Relaxed structures from a DFT study of Pt at the Σ9 (114)[1-10] symmetric tilt grain boundary in bcc Mo

They can include metastable forms and reference structures, such as a clean host or a free molecule. Learned potentials proposed many of the starting structures, and made any amorphous part.

A periodic cell (Mo143Pt), relaxed in r2SCAN with the first 20 atoms held:
144
Lattice="8.9117 0 0 0 9.4523 0 0 0 27.2938" pbc="T T T"
Mo 1.114 3.699 0.082
Mo 5.57 3.699 0.082
Mo 3.342 8.425 0.082
Mo 7.798 8.425 0.082
Mo 1.114 1.07 0.304
Mo 5.57 1.07 0.304
Mo 3.342 5.796 0.304
Mo 7.798 5.796 0.304
Mo 3.342 3.192 1.466
Mo 7.798 3.192 1.466
Mo 1.114 7.918 1.466
Mo 5.57 7.918 1.466
Mo 3.342 0.528 25.355
Mo 7.798 0.528 25.355
Mo 1.114 5.255 25.355
Mo 5.57 5.255 25.355
Mo 3.342 3.078 26.033
Mo 7.798 3.078 26.033
Mo 1.114 7.804 26.033
Mo 5.57 7.804 26.033
Mo 3.343 0.627 2.092
Mo 7.798 0.626 2.093
Mo 1.114 5.351 2.091
Mo 5.571 5.352 2.089
Mo 1.115 2.663 2.864
Mo 5.571 2.663 2.865
Mo 3.342 7.388 2.865
Mo 7.8 7.389 2.865
Mo 1.115 0.064 3.56
Mo 5.571 0.063 3.56
Mo 3.342 4.788 3.563
Mo 7.8 4.788 3.563
Mo 3.342 2.131 4.357
Mo 7.798 2.131 4.356
Mo 1.114 6.86 4.355
Mo 5.57 6.859 4.353
Mo 1.115 4.255 5.056
Mo 5.571 4.257 5.052
Mo 3.342 8.982 5.056
Mo 7.798 8.982 5.056
Mo 1.114 1.628 5.82
Mo 5.57 1.626 5.819
Mo 7.798 6.35 5.82
Mo 3.342 6.35 5.82
Mo 3.343 3.736 6.54
Mo 7.796 3.735 6.539
Mo 1.114 8.462 6.529
Mo 5.569 8.463 6.533
Mo 3.338 1.092 7.334
Mo 7.8 1.092 7.334
Mo 1.113 5.817 7.33
Mo 5.569 5.822 7.327
Mo 1.112 3.203 8.046
Mo 5.569 3.209 8.02
Mo 3.342 7.934 8.035
Mo 7.795 7.934 8.035
Mo 1.112 0.582 8.793
Mo 5.567 0.584 8.789
Mo 3.341 5.301 8.791
Mo 7.794 5.301 8.79
Mo 3.339 2.695 9.521
Mo 7.798 2.696 9.52
Mo 1.113 7.413 9.482
Mo 5.568 7.428 9.504
Mo 3.336 0.037 10.312
Mo 7.801 0.036 10.312
Mo 1.112 4.755 10.304
Mo 5.568 4.772 10.292
Mo 1.113 2.155 11.046
Mo 5.568 2.178 10.974
Mo 3.341 6.892 11.005
Mo 7.797 6.893 11.004
Mo 3.343 4.196 11.732
Mo 7.793 4.197 11.732
Mo 1.112 8.907 11.689
Mo 5.569 8.924 11.71
Mo 3.376 1.668 12.41
Mo 7.763 1.67 12.41
Mo 1.113 6.388 12.381
Mo 5.569 6.39 12.386
Pt 1.113 1.003 13.721
Mo 5.569 1.052 13.733
Mo 3.331 5.767 13.735
Mo 7.806 5.768 13.734
Mo 1.109 3.752 13.832
Mo 5.566 3.687 13.957
Mo 3.266 8.433 13.986
Mo 7.866 8.433 13.983
Mo 3.361 1.544 15.095
Mo 7.776 1.544 15.094
Mo 1.111 6.287 15.128
Mo 5.568 6.284 15.1
Mo 3.341 4.108 15.723
Mo 7.793 4.108 15.722
Mo 5.568 8.84 15.734
Mo 1.112 8.83 15.756
Mo 1.112 2.066 16.448
Mo 5.568 2.076 16.531
Mo 3.336 6.803 16.499
Mo 7.799 6.802 16.5
Mo 1.112 4.661 17.196
Mo 5.567 4.671 17.194
Mo 3.338 9.396 17.201
Mo 7.797 9.396 17.201
Mo 3.342 2.595 17.982
Mo 7.795 2.595 17.982
Mo 1.113 7.307 18.021
Mo 5.569 7.324 17.997
Mo 1.112 0.478 18.691
Mo 5.568 0.475 18.697
Mo 3.341 5.193 18.696
Mo 7.796 5.193 18.696
Mo 1.113 3.095 19.445
Mo 5.569 3.101 19.469
Mo 3.341 7.827 19.458
Mo 7.797 7.827 19.458
Mo 3.339 0.992 20.173
Mo 7.799 0.992 20.173
Mo 1.113 5.712 20.175
Mo 5.569 5.717 20.172
Mo 3.343 3.633 20.964
Mo 7.795 3.633 20.964
Mo 1.113 8.359 20.972
Mo 5.569 8.362 20.969
Mo 1.114 1.521 21.674
Mo 5.57 1.518 21.674
Mo 3.342 6.245 21.676
Mo 7.796 6.245 21.675
Mo 1.114 4.144 22.425
Mo 5.57 4.144 22.43
Mo 3.341 8.87 22.428
Mo 7.799 8.87 22.428
Mo 3.341 2.022 23.147
Mo 7.798 2.022 23.147
Mo 5.57 6.749 23.147
Mo 1.114 6.75 23.146
Mo 3.341 4.681 23.934
Mo 7.8 4.681 23.934
Mo 1.114 9.408 23.937
Mo 5.57 9.408 23.937
Mo 1.115 2.558 24.647
Mo 5.57 2.557 24.645
Mo 3.342 7.283 24.647
Mo 7.799 7.283 24.647

A periodic cell (Mo143Pt), relaxed in r2SCAN with the first 20 atoms held:
144
Lattice="8.9117 0 0 0 9.4523 0 0 0 27.2938" pbc="T T T"
Mo 1.114 3.699 0.082
Mo 5.57 3.699 0.082
Mo 3.342 8.425 0.082
Mo 7.798 8.425 0.082
Mo 1.114 1.07 0.304
Mo 5.57 1.07 0.304
Mo 3.342 5.796 0.304
Mo 7.798 5.796 0.304
Mo 3.342 3.192 1.466
Mo 7.798 3.192 1.466
Mo 1.114 7.918 1.466
Mo 5.57 7.918 1.466
Mo 3.342 0.528 25.355
Mo 7.798 0.528 25.355
Mo 1.114 5.255 25.355
Mo 5.57 5.255 25.355
Mo 3.342 3.078 26.033
Mo 7.798 3.078 26.033
Mo 1.114 7.804 26.033
Mo 5.57 7.804 26.033
Mo 3.342 0.626 2.092
Mo 7.797 0.626 2.091
Mo 1.114 5.353 2.087
Mo 5.569 5.353 2.087
Mo 1.115 2.665 2.866
Mo 5.57 2.665 2.866
Mo 3.342 7.39 2.865
Mo 7.798 7.391 2.867
Mo 1.115 0.066 3.56
Mo 5.569 0.066 3.56
Mo 3.342 4.791 3.563
Mo 7.798 4.792 3.56
Mo 3.342 2.136 4.354
Mo 7.797 2.135 4.351
Mo 1.114 6.863 4.35
Mo 5.57 6.863 4.35
Mo 1.114 4.262 5.05
Mo 5.57 4.262 5.051
Mo 3.342 8.987 5.056
Mo 7.798 8.988 5.054
Mo 1.116 1.63 5.822
Mo 5.567 1.63 5.822
Mo 3.341 6.357 5.822
Mo 7.797 6.357 5.821
Mo 3.341 3.743 6.539
Mo 7.797 3.744 6.53
Mo 1.113 8.47 6.531
Mo 5.568 8.47 6.531
Mo 3.34 1.098 7.329
Mo 7.797 1.099 7.32
Mo 1.113 5.831 7.317
Mo 5.568 5.831 7.317
Mo 1.112 3.217 8.024
Mo 5.568 3.216 8.025
Mo 3.34 7.943 8.039
Mo 7.795 7.943 8.033
Mo 1.113 0.585 8.801
Mo 5.565 0.585 8.802
Mo 3.339 5.31 8.8
Mo 7.795 5.314 8.795
Mo 3.339 2.7 9.522
Mo 7.796 2.71 9.491
Mo 1.115 7.438 9.5
Mo 5.564 7.438 9.5
Mo 3.34 0.05 10.317
Mo 7.795 0.049 10.281
Mo 1.111 4.787 10.279
Mo 5.567 4.788 10.279
Mo 1.118 2.174 10.985
Mo 5.56 2.174 10.986
Mo 3.34 6.901 11
Mo 7.795 6.921 11.002
Mo 7.795 4.211 11.736
Mo 3.34 4.209 11.754
Mo 1.12 8.957 11.779
Mo 5.56 8.957 11.78
Mo 7.796 1.629 12.345
Mo 1.107 6.38 12.384
Mo 5.572 6.38 12.384
Mo 3.338 1.681 12.471
Mo 1.038 3.756 13.442
Mo 5.638 3.758 13.438
Mo 3.339 8.421 13.525
Mo 1.098 1.14 13.755
Mo 5.584 1.14 13.755
Mo 3.34 5.788 13.779
Mo 7.798 5.811 13.771
Mo 7.792 8.464 13.954
Mo 7.797 1.61 15.102
Mo 1.12 6.311 15.127
Mo 5.562 6.311 15.128
Pt 3.342 1.313 15.213
Mo 3.341 4.06 15.667
Mo 1.132 8.872 15.743
Mo 5.549 8.872 15.742
Mo 7.796 4.16 15.776
Mo 1.067 2.104 16.489
Mo 5.615 2.104 16.491
Mo 3.34 6.812 16.515
Mo 7.797 6.826 16.506
Mo 1.127 4.675 17.182
Mo 5.554 4.675 17.183
Mo 7.797 9.418 17.189
Mo 3.34 9.329 17.33
Mo 3.341 2.579 17.939
Mo 7.797 2.623 18.017
Mo 1.101 7.329 18
Mo 5.58 7.33 17.999
Mo 1.113 0.48 18.708
Mo 5.568 0.48 18.708
Mo 3.341 5.19 18.68
Mo 7.797 5.209 18.713
Mo 1.118 3.106 19.451
Mo 5.564 3.106 19.452
Mo 3.34 7.812 19.486
Mo 7.797 7.837 19.464
Mo 3.341 0.999 20.188
Mo 7.797 0.998 20.171
Mo 1.113 5.712 20.168
Mo 5.568 5.712 20.168
Mo 3.342 3.626 20.952
Mo 7.798 3.638 20.975
Mo 1.113 8.363 20.973
Mo 5.571 8.363 20.973
Mo 1.113 1.523 21.676
Mo 5.571 1.523 21.677
Mo 3.342 6.241 21.675
Mo 7.798 6.251 21.68
Mo 1.113 4.145 22.427
Mo 5.571 4.144 22.427
Mo 3.342 8.872 22.433
Mo 7.798 8.873 22.433
Mo 3.342 2.026 23.149
Mo 7.798 2.024 23.147
Mo 1.115 6.747 23.147
Mo 5.57 6.747 23.147
Mo 3.343 4.682 23.931
Mo 7.799 4.684 23.938
Mo 1.115 9.41 23.937
Mo 5.571 9.41 23.938
Mo 1.115 2.559 24.647
Mo 5.571 2.559 24.647
Mo 3.343 7.282 24.649
Mo 7.799 7.284 24.65

A periodic cell (Mo143Pt), relaxed in r2SCAN with the first 20 atoms held:
144
Lattice="8.9117 0 0 0 9.4523 0 0 0 27.2938" pbc="T T T"
Mo 1.114 3.699 0.082
Mo 5.57 3.699 0.082
Mo 3.342 8.425 0.082
Mo 7.798 8.425 0.082
Mo 1.114 1.07 0.304
Mo 5.57 1.07 0.304
Mo 3.342 5.796 0.304
Mo 7.798 5.796 0.304
Mo 3.342 3.192 1.466
Mo 7.798 3.192 1.466
Mo 1.114 7.918 1.466
Mo 5.57 7.918 1.466
Mo 3.342 0.528 25.355
Mo 7.798 0.528 25.355
Mo 1.114 5.255 25.355
Mo 5.57 5.255 25.355
Mo 3.342 3.078 26.033
Mo 7.798 3.078 26.033
Mo 1.114 7.804 26.033
Mo 5.57 7.804 26.033
Mo 3.341 0.618 2.087
Mo 7.797 0.618 2.087
Mo 1.113 5.344 2.088
Mo 5.569 5.344 2.087
Mo 1.114 2.649 2.861
Mo 5.57 2.648 2.861
Mo 3.342 7.375 2.861
Mo 7.798 7.375 2.86
Mo 1.114 0.044 3.559
Mo 5.57 0.045 3.559
Mo 3.342 4.771 3.558
Mo 7.798 4.771 3.558
Mo 3.342 2.11 4.345
Mo 7.798 2.11 4.344
Mo 1.114 6.836 4.343
Mo 5.57 6.836 4.343
Mo 1.115 4.229 5.046
Mo 5.569 4.229 5.046
Mo 3.342 8.955 5.047
Mo 7.798 8.956 5.045
Mo 1.113 1.593 5.814
Mo 5.57 1.593 5.813
Mo 3.341 6.32 5.816
Mo 7.797 6.32 5.813
Mo 3.341 3.701 6.526
Mo 7.797 3.702 6.525
Mo 1.114 8.428 6.527
Mo 5.569 8.428 6.527
Mo 3.341 1.052 7.312
Mo 7.797 1.052 7.307
Mo 1.114 5.78 7.305
Mo 5.567 5.78 7.305
Mo 1.114 3.16 8.02
Mo 5.568 3.16 8.021
Mo 3.341 7.888 8.023
Mo 7.797 7.889 8.016
Mo 1.113 0.524 8.791
Mo 5.567 0.524 8.791
Mo 3.341 5.251 8.792
Mo 7.796 5.251 8.784
Mo 3.341 2.643 9.495
Mo 7.796 2.641 9.491
Mo 1.115 7.366 9.493
Mo 5.567 7.366 9.493
Mo 1.112 4.715 10.266
Mo 5.569 4.715 10.266
Mo 3.341 9.436 10.282
Mo 7.797 9.434 10.272
Mo 1.115 2.106 10.982
Mo 5.566 2.105 10.983
Mo 3.341 6.829 10.987
Mo 7.797 6.837 10.966
Mo 7.797 4.136 11.723
Mo 1.112 8.856 11.749
Mo 5.572 8.856 11.748
Mo 3.341 4.138 11.752
Mo 3.342 1.548 12.377
Mo 7.797 1.552 12.374
Mo 1.099 6.278 12.384
Mo 5.585 6.278 12.384
Mo 5.546 3.65 13.426
Mo 1.136 3.651 13.424
Mo 7.795 8.338 13.452
Mo 3.339 8.379 13.532
Mo 7.799 5.737 13.745
Mo 1.099 1.028 13.774
Mo 5.587 1.027 13.774
Mo 3.344 5.751 13.777
Mo 3.342 1.634 15.11
Mo 7.799 1.582 15.099
Mo 1.105 6.324 15.126
Mo 5.581 6.322 15.126
Pt 7.793 4.131 15.792
Mo 3.341 4.177 15.821
Mo 1.109 8.886 15.784
Mo 5.575 8.886 15.784
Mo 1.09 2.166 16.493
Mo 5.592 2.166 16.493
Mo 3.341 6.864 16.482
Mo 7.798 6.904 16.489
Mo 3.341 0.019 17.19
Mo 7.796 0.019 17.203
Mo 1.131 4.743 17.224
Mo 5.549 4.743 17.226
Mo 3.341 2.658 17.995
Mo 1.112 7.387 18.001
Mo 5.571 7.387 18.001
Mo 7.798 2.612 18.061
Mo 1.119 0.529 18.711
Mo 5.563 0.529 18.712
Mo 7.797 5.242 18.687
Mo 3.341 5.264 18.73
Mo 1.111 3.146 19.471
Mo 5.572 3.146 19.471
Mo 3.341 7.87 19.459
Mo 7.798 7.871 19.459
Mo 3.341 1.03 20.171
Mo 7.797 1.018 20.191
Mo 1.108 5.758 20.175
Mo 5.575 5.758 20.175
Mo 3.342 3.67 20.971
Mo 7.797 3.666 20.979
Mo 1.115 8.396 20.976
Mo 5.569 8.396 20.976
Mo 1.115 1.553 21.682
Mo 5.569 1.553 21.683
Mo 3.342 6.281 21.683
Mo 7.798 6.273 21.665
Mo 1.114 4.171 22.434
Mo 5.57 4.171 22.433
Mo 3.342 8.896 22.427
Mo 7.798 8.895 22.431
Mo 3.342 2.043 23.148
Mo 7.798 2.043 23.149
Mo 1.115 6.768 23.149
Mo 5.569 6.769 23.149
Mo 3.343 4.696 23.94
Mo 7.799 4.697 23.942
Mo 1.116 9.424 23.944
Mo 5.57 9.424 23.943
Mo 7.799 7.294 24.645
Mo 1.114 2.568 24.651
Mo 5.571 2.567 24.651
Mo 3.343 7.294 24.651

A periodic cell (Mo143Pt), relaxed in r2SCAN with the first 20 atoms held:
144
Lattice="8.9117 0 0 0 9.4523 0 0 0 27.2938" pbc="T T T"
Mo 1.114 3.699 0.082
Mo 5.57 3.699 0.082
Mo 3.342 8.425 0.082
Mo 7.798 8.425 0.082
Mo 1.114 1.07 0.304
Mo 5.57 1.07 0.304
Mo 3.342 5.796 0.304
Mo 7.798 5.796 0.304
Mo 3.342 3.192 1.466
Mo 7.798 3.192 1.466
Mo 1.114 7.918 1.466
Mo 5.57 7.918 1.466
Mo 3.342 0.528 25.355
Mo 7.798 0.528 25.355
Mo 1.114 5.255 25.355
Mo 5.57 5.255 25.355
Mo 3.342 3.078 26.033
Mo 7.798 3.078 26.033
Mo 1.114 7.804 26.033
Mo 5.57 7.804 26.033
Mo 3.342 0.62 2.089
Mo 7.798 0.619 2.089
Mo 1.115 5.344 2.093
Mo 5.569 5.344 2.094
Mo 1.115 2.651 2.864
Mo 5.57 2.651 2.864
Mo 3.343 7.376 2.861
Mo 7.799 7.378 2.859
Mo 1.116 0.048 3.56
Mo 5.571 0.048 3.56
Mo 3.343 4.773 3.567
Mo 7.798 4.774 3.561
Mo 3.342 2.116 4.347
Mo 1.115 6.837 4.349
Mo 5.569 6.837 4.349
Mo 7.798 2.114 4.35
Mo 3.343 8.961 5.048
Mo 7.798 8.961 5.047
Mo 1.113 4.232 5.054
Mo 5.572 4.232 5.055
Mo 1.113 1.599 5.819
Mo 5.571 1.6 5.819
Mo 3.343 6.318 5.818
Mo 7.798 6.327 5.814
Mo 3.341 3.697 6.546
Mo 7.798 3.71 6.526
Mo 1.113 8.434 6.528
Mo 5.57 8.434 6.528
Mo 3.341 1.067 7.304
Mo 7.797 1.064 7.322
Mo 1.114 5.78 7.324
Mo 5.568 5.781 7.324
Mo 1.118 3.171 8.039
Mo 5.564 3.171 8.038
Mo 3.341 7.88 8.005
Mo 7.797 7.902 8.027
Mo 1.113 0.538 8.787
Mo 5.568 0.538 8.787
Mo 3.34 5.249 8.81
Mo 7.796 5.266 8.78
Mo 7.796 2.673 9.479
Mo 1.101 7.38 9.498
Mo 5.58 7.38 9.498
Mo 3.34 2.628 9.552
Mo 3.34 9.379 10.162
Mo 7.797 0.012 10.301
Mo 1.127 4.722 10.303
Mo 5.555 4.722 10.303
Mo 1.068 2.146 11.004
Mo 5.614 2.147 11.004
Mo 3.341 6.857 10.978
Mo 7.796 6.868 10.987
Mo 7.797 4.192 11.711
Mo 1.133 8.902 11.742
Mo 5.548 8.902 11.74
Mo 3.339 4.088 11.803
Pt 3.342 1.35 12.294
Mo 7.797 1.637 12.394
Mo 1.121 6.338 12.368
Mo 5.56 6.335 12.368
Mo 7.796 8.459 13.535
Mo 1.095 1.112 13.743
Mo 5.59 1.109 13.742
Mo 3.341 5.767 13.709
Mo 7.797 5.8 13.717
Mo 1.035 3.731 14.033
Mo 5.639 3.73 14.04
Mo 3.338 8.398 13.955
Mo 3.341 1.637 15.029
Mo 1.11 6.335 15.109
Mo 5.57 6.335 15.109
Mo 7.796 1.586 15.15
Mo 3.34 4.159 15.736
Mo 7.795 4.161 15.748
Mo 1.12 8.905 15.714
Mo 5.56 8.905 15.716
Mo 1.12 2.115 16.508
Mo 5.56 2.116 16.509
Mo 3.34 6.841 16.493
Mo 7.796 6.86 16.491
Mo 1.113 4.722 17.211
Mo 5.566 4.723 17.211
Mo 3.34 9.44 17.175
Mo 7.795 9.438 17.21
Mo 3.34 2.634 17.976
Mo 7.797 2.644 18.006
Mo 1.117 7.372 17.996
Mo 5.565 7.372 17.997
Mo 1.114 0.513 18.694
Mo 5.566 0.514 18.694
Mo 3.34 5.239 18.695
Mo 7.796 5.243 18.698
Mo 1.113 3.138 19.466
Mo 5.569 3.138 19.466
Mo 3.341 7.864 19.452
Mo 7.796 7.863 19.457
Mo 3.341 1.018 20.166
Mo 7.797 1.02 20.174
Mo 1.113 5.751 20.177
Mo 5.569 5.751 20.177
Mo 3.342 3.661 20.962
Mo 7.797 3.661 20.97
Mo 1.114 8.388 20.97
Mo 5.569 8.388 20.97
Mo 1.115 1.543 21.675
Mo 5.568 1.543 21.675
Mo 3.341 6.269 21.673
Mo 7.797 6.27 21.674
Mo 1.114 4.165 22.429
Mo 5.569 4.165 22.429
Mo 3.342 8.889 22.426
Mo 7.798 8.89 22.427
Mo 3.342 2.037 23.146
Mo 7.797 2.037 23.147
Mo 1.114 6.765 23.148
Mo 5.569 6.765 23.148
Mo 3.342 4.692 23.933
Mo 7.799 4.694 23.937
Mo 1.115 9.42 23.938
Mo 5.569 9.42 23.938
Mo 1.115 2.566 24.647
Mo 5.571 2.566 24.647
Mo 3.342 7.291 24.646
Mo 7.799 7.292 24.645

A periodic cell (Mo143Pt), relaxed in r2SCAN with the first 20 atoms held:
144
Lattice="8.9117 0 0 0 9.4523 0 0 0 27.2938" pbc="T T T"
Mo 1.114 3.699 0.082
Mo 5.57 3.699 0.082
Mo 3.342 8.425 0.082
Mo 7.798 8.425 0.082
Mo 1.114 1.07 0.304
Mo 5.57 1.07 0.304
Mo 3.342 5.796 0.304
Mo 7.798 5.796 0.304
Mo 3.342 3.192 1.466
Mo 7.798 3.192 1.466
Mo 1.114 7.918 1.466
Mo 5.57 7.918 1.466
Mo 3.342 0.528 25.355
Mo 7.798 0.528 25.355
Mo 1.114 5.255 25.355
Mo 5.57 5.255 25.355
Mo 3.342 3.078 26.033
Mo 7.798 3.078 26.033
Mo 1.114 7.804 26.033
Mo 5.57 7.804 26.033
Mo 3.343 0.626 2.091
Mo 7.798 0.626 2.087
Mo 1.116 5.354 2.085
Mo 5.569 5.354 2.085
Mo 1.115 2.663 2.86
Mo 5.571 2.663 2.861
Mo 3.344 7.39 2.862
Mo 7.8 7.39 2.865
Mo 1.116 0.065 3.554
Mo 5.571 0.065 3.555
Mo 3.343 4.79 3.557
Mo 7.799 4.792 3.554
Mo 3.343 2.135 4.348
Mo 7.799 2.134 4.348
Mo 1.116 6.861 4.348
Mo 5.569 6.861 4.348
Mo 1.116 4.261 5.045
Mo 5.571 4.261 5.045
Mo 7.799 8.985 5.049
Mo 3.343 8.986 5.054
Mo 1.116 1.631 5.812
Mo 5.57 1.631 5.812
Mo 3.343 6.359 5.812
Mo 7.799 6.35 5.829
Mo 3.342 3.743 6.53
Mo 7.799 3.739 6.52
Mo 1.116 8.468 6.525
Mo 5.57 8.468 6.525
Mo 3.342 1.098 7.322
Mo 7.798 1.086 7.301
Mo 1.109 5.825 7.317
Mo 5.575 5.826 7.317
Mo 1.112 3.214 8.018
Mo 5.572 3.214 8.018
Mo 3.341 7.936 8.031
Mo 7.798 7.937 8.031
Mo 1.12 0.588 8.781
Mo 5.562 0.588 8.781
Mo 3.342 5.322 8.764
Mo 7.797 5.301 8.806
Mo 7.798 2.66 9.43
Mo 3.342 2.707 9.502
Mo 1.113 7.436 9.494
Mo 5.571 7.437 9.494
Mo 3.341 0.067 10.299
Mo 7.798 0.067 10.282
Mo 1.13 4.791 10.265
Mo 5.555 4.79 10.265
Mo 1.09 2.211 11
Mo 5.595 2.21 11
Mo 3.343 6.906 11.01
Mo 7.798 6.943 11.005
Mo 3.342 4.211 11.666
Pt 7.801 4.154 11.695
Mo 1.109 8.92 11.699
Mo 5.575 8.92 11.698
Mo 7.799 1.607 12.4
Mo 3.343 1.661 12.387
Mo 1.105 6.354 12.371
Mo 5.58 6.354 12.372
Mo 1.101 1.017 13.716
Mo 5.584 1.017 13.715
Mo 3.342 5.742 13.714
Mo 7.798 5.728 13.744
Mo 7.793 8.323 14.039
Mo 3.338 8.366 13.959
Mo 1.134 3.633 14.062
Mo 5.543 3.634 14.063
Mo 3.34 1.515 15.117
Mo 7.795 1.518 15.118
Mo 1.096 6.245 15.108
Mo 5.583 6.244 15.108
Mo 3.339 4.098 15.734
Mo 1.109 8.817 15.741
Mo 5.569 8.817 15.741
Mo 7.795 4.097 15.763
Mo 1.112 2.057 16.511
Mo 5.566 2.056 16.51
Mo 3.34 6.779 16.507
Mo 7.795 6.787 16.529
Mo 1.111 4.661 17.224
Mo 5.569 4.661 17.224
Mo 3.339 9.383 17.208
Mo 7.796 9.381 17.219
Mo 3.341 2.587 18
Mo 7.796 2.584 18.004
Mo 1.114 7.31 18.002
Mo 5.566 7.31 18.002
Mo 1.113 0.462 18.703
Mo 5.567 0.462 18.703
Mo 3.34 5.188 18.701
Mo 7.796 5.189 18.709
Mo 1.114 3.09 19.469
Mo 5.568 3.09 19.469
Mo 3.341 7.817 19.467
Mo 7.797 7.819 19.474
Mo 3.341 0.98 20.181
Mo 7.797 0.981 20.186
Mo 1.114 5.709 20.187
Mo 5.567 5.709 20.188
Mo 3.341 3.626 20.974
Mo 7.797 3.627 20.975
Mo 1.114 8.353 20.973
Mo 5.569 8.353 20.973
Mo 1.113 1.513 21.681
Mo 5.569 1.513 21.682
Mo 3.341 6.24 21.679
Mo 7.797 6.24 21.682
Mo 1.115 4.139 22.434
Mo 5.569 4.139 22.434
Mo 3.341 8.865 22.433
Mo 7.798 8.865 22.435
Mo 3.342 2.019 23.151
Mo 7.798 2.019 23.152
Mo 1.114 6.745 23.153
Mo 5.569 6.746 23.153
Mo 3.342 4.679 23.939
Mo 7.798 4.679 23.939
Mo 1.114 9.405 23.938
Mo 5.571 9.405 23.938
Mo 1.115 2.555 24.649
Mo 3.343 7.281 24.648
Mo 5.57 2.555 24.65
Mo 7.799 7.281 24.65

A periodic cell (Mo143Pt), relaxed in r2SCAN with the first 20 atoms held:
144
Lattice="8.9117 0 0 0 9.4523 0 0 0 27.2938" pbc="T T T"
Mo 1.114 3.699 0.082
Mo 5.57 3.699 0.082
Mo 3.342 8.425 0.082
Mo 7.798 8.425 0.082
Mo 1.114 1.07 0.304
Mo 5.57 1.07 0.304
Mo 3.342 5.796 0.304
Mo 7.798 5.796 0.304
Mo 3.342 3.192 1.466
Mo 7.798 3.192 1.466
Mo 1.114 7.918 1.466
Mo 5.57 7.918 1.466
Mo 3.342 0.528 25.355
Mo 7.798 0.528 25.355
Mo 1.114 5.255 25.355
Mo 5.57 5.255 25.355
Mo 3.342 3.078 26.033
Mo 7.798 3.078 26.033
Mo 1.114 7.804 26.033
Mo 5.57 7.804 26.033
Mo 3.342 0.624 2.089
Mo 7.798 0.624 2.09
Mo 1.114 5.35 2.089
Mo 5.57 5.351 2.089
Mo 1.115 2.66 2.864
Mo 5.571 2.658 2.862
Mo 3.342 7.386 2.862
Mo 7.8 7.386 2.862
Mo 1.115 0.059 3.56
Mo 5.571 0.058 3.56
Mo 3.344 4.785 3.557
Mo 7.798 4.785 3.557
Mo 3.343 2.126 4.351
Mo 7.799 2.126 4.351
Mo 1.115 6.854 4.352
Mo 5.571 6.854 4.351
Mo 1.115 4.25 5.05
Mo 5.571 4.25 5.051
Mo 3.343 8.978 5.052
Mo 7.799 8.978 5.053
Mo 1.115 1.617 5.818
Mo 5.571 1.618 5.818
Mo 3.344 6.347 5.814
Mo 7.798 6.347 5.814
Mo 3.343 3.729 6.526
Mo 7.799 3.729 6.526
Mo 1.114 8.455 6.533
Mo 5.571 8.454 6.534
Mo 3.343 1.082 7.325
Mo 7.798 1.081 7.325
Mo 1.114 5.812 7.321
Mo 5.57 5.812 7.319
Mo 1.114 3.192 8.026
Mo 5.57 3.194 8.027
Mo 3.342 7.924 8.028
Mo 7.797 7.923 8.028
Mo 1.113 0.563 8.789
Mo 5.57 0.566 8.791
Mo 3.344 5.298 8.775
Mo 7.795 5.298 8.775
Mo 3.342 2.686 9.496
Mo 7.798 2.687 9.496
Mo 1.115 7.418 9.501
Mo 5.57 7.413 9.511
Mo 3.343 0.027 10.302
Mo 7.798 0.027 10.303
Mo 1.115 4.758 10.263
Mo 5.57 4.753 10.278
Mo 1.115 2.151 11.012
Mo 5.571 2.153 10.999
Mo 3.336 6.882 10.996
Mo 7.805 6.881 10.996
Mo 3.351 4.186 11.669
Mo 7.79 4.187 11.669
Mo 5.571 8.903 11.731
Mo 1.115 8.912 11.754
Mo 3.353 1.64 12.395
Mo 7.79 1.641 12.395
Mo 1.116 6.332 12.368
Mo 5.57 6.331 12.392
Mo 1.116 0.994 13.749
Mo 5.572 1.001 13.736
Pt 1.113 3.73 13.703
Mo 3.325 5.695 13.738
Mo 7.818 5.696 13.738
Mo 3.292 8.346 13.838
Mo 7.842 8.346 13.835
Mo 5.568 3.628 13.931
Mo 3.347 1.559 15.113
Mo 7.792 1.56 15.112
Mo 1.114 6.256 15.139
Mo 5.57 6.27 15.088
Mo 1.113 8.839 15.726
Mo 5.569 8.835 15.74
Mo 3.343 4.116 15.793
Mo 7.795 4.116 15.792
Mo 1.113 2.088 16.491
Mo 5.569 2.07 16.503
Mo 3.335 6.799 16.506
Mo 7.803 6.799 16.505
Mo 1.113 4.679 17.24
Mo 5.569 4.67 17.202
Mo 3.341 9.397 17.192
Mo 7.796 9.397 17.191
Mo 3.344 2.605 18.004
Mo 7.795 2.606 18.004
Mo 1.114 7.335 18
Mo 5.569 7.33 17.986
Mo 1.113 0.48 18.699
Mo 5.569 0.477 18.699
Mo 3.342 5.21 18.714
Mo 7.796 5.21 18.714
Mo 1.114 3.1 19.468
Mo 5.57 3.104 19.462
Mo 3.341 7.832 19.465
Mo 7.798 7.832 19.464
Mo 3.342 0.991 20.172
Mo 7.797 0.991 20.172
Mo 1.114 5.722 20.179
Mo 5.57 5.72 20.173
Mo 3.342 3.637 20.975
Mo 7.798 3.637 20.976
Mo 1.114 8.362 20.97
Mo 5.57 8.363 20.968
Mo 1.114 1.521 21.677
Mo 5.57 1.522 21.677
Mo 3.344 6.251 21.68
Mo 7.795 6.251 21.68
Mo 1.114 4.146 22.432
Mo 5.569 4.145 22.431
Mo 3.342 8.873 22.43
Mo 7.798 8.873 22.429
Mo 3.341 2.023 23.148
Mo 7.798 2.023 23.148
Mo 1.114 6.752 23.148
Mo 5.57 6.751 23.147
Mo 3.343 4.684 23.94
Mo 7.798 4.684 23.94
Mo 1.115 9.41 23.938
Mo 5.57 9.409 23.936
Mo 1.115 2.559 24.648
Mo 5.571 2.558 24.649
Mo 3.342 7.285 24.649
Mo 7.799 7.286 24.649
